Relaxed structures from a DFT study of N2H4 adsorbed on Ge(100)-(2×1), with one H on each dimer atom

They can include metastable forms and reference structures, such as a clean host or a free molecule. Learned potentials proposed many of the starting structures, and made any amorphous part.

A slab (Ge56H28N2), relaxed in r2SCAN+rVV10 with the first 32 atoms held:
86
Lattice="11.3135 0 0 0 11.3135 0 0 0 28" pbc="T T F"
H 3.677 0.849 5.007
H 9.331 0.846 5
H 4.808 1.98 5.007
H 10.467 1.982 5
H 0.846 3.674 5
H 6.505 3.677 5.007
H 1.982 4.811 5
H 7.637 4.808 5.007
H 3.674 6.503 5
H 9.334 6.505 5.007
H 4.811 7.639 5
H 10.465 7.637 5.007
H 0.849 9.334 5.007
H 6.503 9.331 5
H 1.98 10.465 5.007
H 7.639 10.467 5
Ge 2.828 0 5.937
Ge 8.485 0 5.937
Ge 0 2.828 5.937
Ge 5.657 2.828 5.937
Ge 2.828 5.657 5.937
Ge 8.485 5.657 5.937
Ge 0 8.485 5.937
Ge 5.657 8.485 5.937
Ge 1.414 1.414 7.352
Ge 7.071 1.414 7.352
Ge 4.243 4.243 7.352
Ge 9.899 4.243 7.352
Ge 1.414 7.071 7.352
Ge 7.071 7.071 7.352
Ge 4.243 9.899 7.352
Ge 9.899 9.899 7.352
Ge 11.292 0.02 8.758
Ge 8.507 2.806 8.757
Ge 2.806 2.853 8.758
Ge 0.022 5.636 8.758
Ge 5.632 5.679 8.758
Ge 2.849 8.463 8.758
Ge 8.465 8.506 8.758
Ge 5.679 11.291 8.757
Ge 4.243 1.416 10.08
Ge 7.07 4.242 10.081
Ge 9.905 7.074 10.085
Ge 1.41 9.893 10.086
Ge 9.901 1.414 10.252
Ge 1.419 4.249 10.256
Ge 4.235 7.066 10.256
Ge 7.071 9.898 10.251
Ge 2.826 0.001 11.436
Ge 5.658 2.827 11.445
Ge 8.486 5.657 11.437
Ge 0.016 8.469 11.459
Ge 0.002 2.833 11.707
Ge 2.825 5.659 11.732
Ge 5.653 8.481 11.706
Ge 8.489 11.309 11.709
Ge 1.494 1.333 12.993
Ge 6.994 1.491 12.995
Ge 4.327 4.156 13.007
Ge 9.821 4.331 12.993
Ge 7.155 6.99 12.993
Ge 1.335 7.14 13.047
Ge 9.983 9.81 12.995
Ge 4.159 9.982 12.989
Ge 6.21 5.113 14.249
Ge 5.133 0.52 14.252
Ge 3.367 2.279 14.252
Ge 7.97 3.348 14.251
Ge 10.771 6.182 14.278
Ge 9.013 7.951 14.257
Ge 2.295 9.034 14.258
Ge 0.525 10.79 14.254
H 5.505 0.141 15.696
H 2.992 2.634 15.705
H 8.341 2.979 15.697
H 5.854 5.489 15.702
H 11.099 5.782 15.722
H 3.643 6.339 15.668
H 8.621 8.337 15.695
H 2.688 8.708 15.713
H 0.152 11.17 15.698
N 2.791 5.801 15.809
H 3.063 4.828 15.888
H 1.517 6.93 16.83
N 2.137 6.155 17.034
H 2.805 6.48 17.727

A slab (Ge56H28N2), relaxed in r2SCAN+rVV10 with the first 32 atoms held:
86
Lattice="11.3135 0 0 0 11.3135 0 0 0 28" pbc="T T F"
H 3.677 0.849 5.007
H 9.331 0.846 5
H 4.808 1.98 5.007
H 10.467 1.982 5
H 0.846 3.674 5
H 6.505 3.677 5.007
H 1.982 4.811 5
H 7.637 4.808 5.007
H 3.674 6.503 5
H 9.334 6.505 5.007
H 4.811 7.639 5
H 10.465 7.637 5.007
H 0.849 9.334 5.007
H 6.503 9.331 5
H 1.98 10.465 5.007
H 7.639 10.467 5
Ge 2.828 0 5.937
Ge 8.485 0 5.937
Ge 0 2.828 5.937
Ge 5.657 2.828 5.937
Ge 2.828 5.657 5.937
Ge 8.485 5.657 5.937
Ge 0 8.485 5.937
Ge 5.657 8.485 5.937
Ge 1.414 1.414 7.352
Ge 7.071 1.414 7.352
Ge 4.243 4.243 7.352
Ge 9.899 4.243 7.352
Ge 1.414 7.071 7.352
Ge 7.071 7.071 7.352
Ge 4.243 9.899 7.352
Ge 9.899 9.899 7.352
Ge 11.292 0.02 8.758
Ge 8.507 2.806 8.757
Ge 2.805 2.854 8.758
Ge 0.022 5.636 8.758
Ge 5.632 5.679 8.759
Ge 2.849 8.463 8.758
Ge 8.465 8.506 8.758
Ge 5.679 11.291 8.757
Ge 4.243 1.416 10.08
Ge 7.07 4.243 10.082
Ge 9.905 7.075 10.086
Ge 1.409 9.893 10.085
Ge 9.901 1.415 10.252
Ge 1.418 4.25 10.256
Ge 4.235 7.066 10.256
Ge 7.072 9.898 10.251
Ge 2.826 0 11.434
Ge 5.658 2.827 11.445
Ge 8.487 5.658 11.439
Ge 0.016 8.468 11.46
Ge 0 2.835 11.708
Ge 2.823 5.661 11.733
Ge 5.654 8.482 11.705
Ge 8.49 11.309 11.709
Ge 1.493 1.331 12.99
Ge 6.995 1.492 12.995
Ge 4.327 4.157 13.006
Ge 9.822 4.335 12.998
Ge 7.156 6.993 12.993
Ge 9.984 9.811 12.995
Ge 4.157 9.98 12.987
Ge 1.333 7.14 13.05
Ge 5.136 0.516 14.249
Ge 3.369 2.274 14.246
Ge 6.209 5.116 14.246
Ge 7.969 3.35 14.252
Ge 10.771 6.185 14.287
Ge 9.013 7.954 14.259
Ge 2.296 9.03 14.258
Ge 0.527 10.789 14.253
H 5.504 0.141 15.696
H 2.993 2.628 15.7
H 8.337 2.98 15.699
H 5.851 5.493 15.7
H 11.114 5.801 15.731
H 8.618 8.342 15.695
H 2.702 8.72 15.712
H 0.153 11.173 15.696
H 2.508 4.758 15.77
N 2.689 5.754 15.824
H 3.699 5.873 15.808
H 1.92 7.206 16.935
N 2.117 6.219 17.053
H 2.777 6.135 17.821

A slab (Ge56H28N2), relaxed in r2SCAN+rVV10 with the first 32 atoms held:
86
Lattice="11.3135 0 0 0 11.3135 0 0 0 28" pbc="T T F"
H 3.677 0.849 5.007
H 9.331 0.846 5
H 4.808 1.98 5.007
H 10.467 1.982 5
H 0.846 3.674 5
H 6.505 3.677 5.007
H 1.982 4.811 5
H 7.637 4.808 5.007
H 3.674 6.503 5
H 9.334 6.505 5.007
H 4.811 7.639 5
H 10.465 7.637 5.007
H 0.849 9.334 5.007
H 6.503 9.331 5
H 1.98 10.465 5.007
H 7.639 10.467 5
Ge 2.828 0 5.937
Ge 8.485 0 5.937
Ge 0 2.828 5.937
Ge 5.657 2.828 5.937
Ge 2.828 5.657 5.937
Ge 8.485 5.657 5.937
Ge 0 8.485 5.937
Ge 5.657 8.485 5.937
Ge 1.414 1.414 7.352
Ge 7.071 1.414 7.352
Ge 4.243 4.243 7.352
Ge 9.899 4.243 7.352
Ge 1.414 7.071 7.352
Ge 7.071 7.071 7.352
Ge 4.243 9.899 7.352
Ge 9.899 9.899 7.352
Ge 11.293 0.02 8.758
Ge 8.508 2.806 8.757
Ge 2.806 2.854 8.758
Ge 0.022 5.636 8.758
Ge 5.632 5.679 8.758
Ge 2.85 8.462 8.758
Ge 8.466 8.505 8.758
Ge 5.68 11.291 8.757
Ge 4.243 1.416 10.079
Ge 7.071 4.242 10.082
Ge 9.906 7.075 10.087
Ge 1.41 9.892 10.085
Ge 9.902 1.415 10.252
Ge 1.418 4.25 10.256
Ge 4.235 7.065 10.256
Ge 7.072 9.898 10.251
Ge 2.827 0 11.434
Ge 5.659 2.826 11.444
Ge 8.487 5.657 11.439
Ge 0.017 8.468 11.46
Ge 0.002 2.834 11.709
Ge 2.824 5.66 11.733
Ge 5.654 8.481 11.705
Ge 8.491 11.308 11.708
Ge 1.495 1.331 12.991
Ge 6.996 1.491 12.994
Ge 4.328 4.156 13.006
Ge 9.822 4.333 12.998
Ge 7.155 6.992 12.994
Ge 9.985 9.812 12.995
Ge 4.157 9.978 12.987
Ge 1.334 7.14 13.052
Ge 5.138 0.513 14.247
Ge 3.372 2.272 14.248
Ge 6.208 5.116 14.247
Ge 7.968 3.349 14.252
Ge 10.767 6.188 14.285
Ge 9.011 7.957 14.259
Ge 2.297 9.028 14.26
Ge 0.529 10.788 14.255
H 5.504 0.14 15.694
H 2.999 2.622 15.703
H 8.339 2.978 15.698
H 2.167 4.783 15.691
H 5.847 5.491 15.701
H 11.108 5.81 15.733
H 8.617 8.342 15.696
H 2.71 8.731 15.713
H 0.154 11.173 15.697
H 3.634 5.486 15.831
N 2.634 5.673 15.815
H 2.29 7.225 17.001
N 2.174 6.221 17.056
H 2.737 5.89 17.835

A slab (Ge56H28N2), relaxed in r2SCAN+rVV10 with the first 32 atoms held:
86
Lattice="11.3135 0 0 0 11.3135 0 0 0 28" pbc="T T F"
H 3.677 0.849 5.007
H 9.331 0.846 5
H 4.808 1.98 5.007
H 10.467 1.982 5
H 0.846 3.674 5
H 6.505 3.677 5.007
H 1.982 4.811 5
H 7.637 4.808 5.007
H 3.674 6.503 5
H 9.334 6.505 5.007
H 4.811 7.639 5
H 10.465 7.637 5.007
H 0.849 9.334 5.007
H 6.503 9.331 5
H 1.98 10.465 5.007
H 7.639 10.467 5
Ge 2.828 0 5.937
Ge 8.485 0 5.937
Ge 0 2.828 5.937
Ge 5.657 2.828 5.937
Ge 2.828 5.657 5.937
Ge 8.485 5.657 5.937
Ge 0 8.485 5.937
Ge 5.657 8.485 5.937
Ge 1.414 1.414 7.352
Ge 7.071 1.414 7.352
Ge 4.243 4.243 7.352
Ge 9.899 4.243 7.352
Ge 1.414 7.071 7.352
Ge 7.071 7.071 7.352
Ge 4.243 9.899 7.352
Ge 9.899 9.899 7.352
Ge 11.291 0.022 8.757
Ge 8.506 2.807 8.758
Ge 2.807 2.851 8.758
Ge 0.023 5.635 8.758
Ge 5.635 5.679 8.759
Ge 2.851 8.461 8.758
Ge 8.462 8.507 8.757
Ge 5.678 11.291 8.758
Ge 4.245 1.416 10.084
Ge 7.067 4.24 10.085
Ge 9.898 7.071 10.082
Ge 1.413 9.897 10.082
Ge 9.899 1.415 10.251
Ge 1.422 4.248 10.254
Ge 4.24 7.067 10.256
Ge 7.069 9.897 10.253
Ge 2.829 -0.001 11.44
Ge 8.483 5.657 11.442
Ge 0 8.482 11.444
Ge 5.648 2.835 11.452
Ge 8.482 0 11.708
Ge 0.004 2.833 11.704
Ge 2.834 5.656 11.728
Ge 5.656 8.479 11.714
Ge 1.496 1.335 12.992
Ge 6.991 1.499 12.995
Ge 4.332 4.171 13.027
Ge 9.816 4.32 12.992
Ge 7.148 6.978 13.005
Ge 1.334 7.155 13.007
Ge 9.978 9.819 12.993
Ge 4.16 9.98 12.999
Ge 10.768 6.193 14.246
Ge 0.523 10.793 14.25
Ge 5.132 0.527 14.255
Ge 3.364 2.288 14.253
Ge 7.959 3.357 14.256
Ge 6.197 5.12 14.285
Ge 9.007 7.96 14.253
Ge 2.285 9.03 14.254
H 5.502 0.15 15.701
H 2.978 2.632 15.707
H 8.353 2.967 15.692
H 5.85 5.484 15.733
H 11.133 5.815 15.699
H 8.641 8.332 15.701
H 2.645 8.685 15.712
H 0.148 11.17 15.694
N 3.009 5.808 15.954
H 2.051 6.152 15.951
H 2.967 4.808 16.119
H 4.157 7.253 16.682
N 3.773 6.38 17.024
H 3.183 6.605 17.82
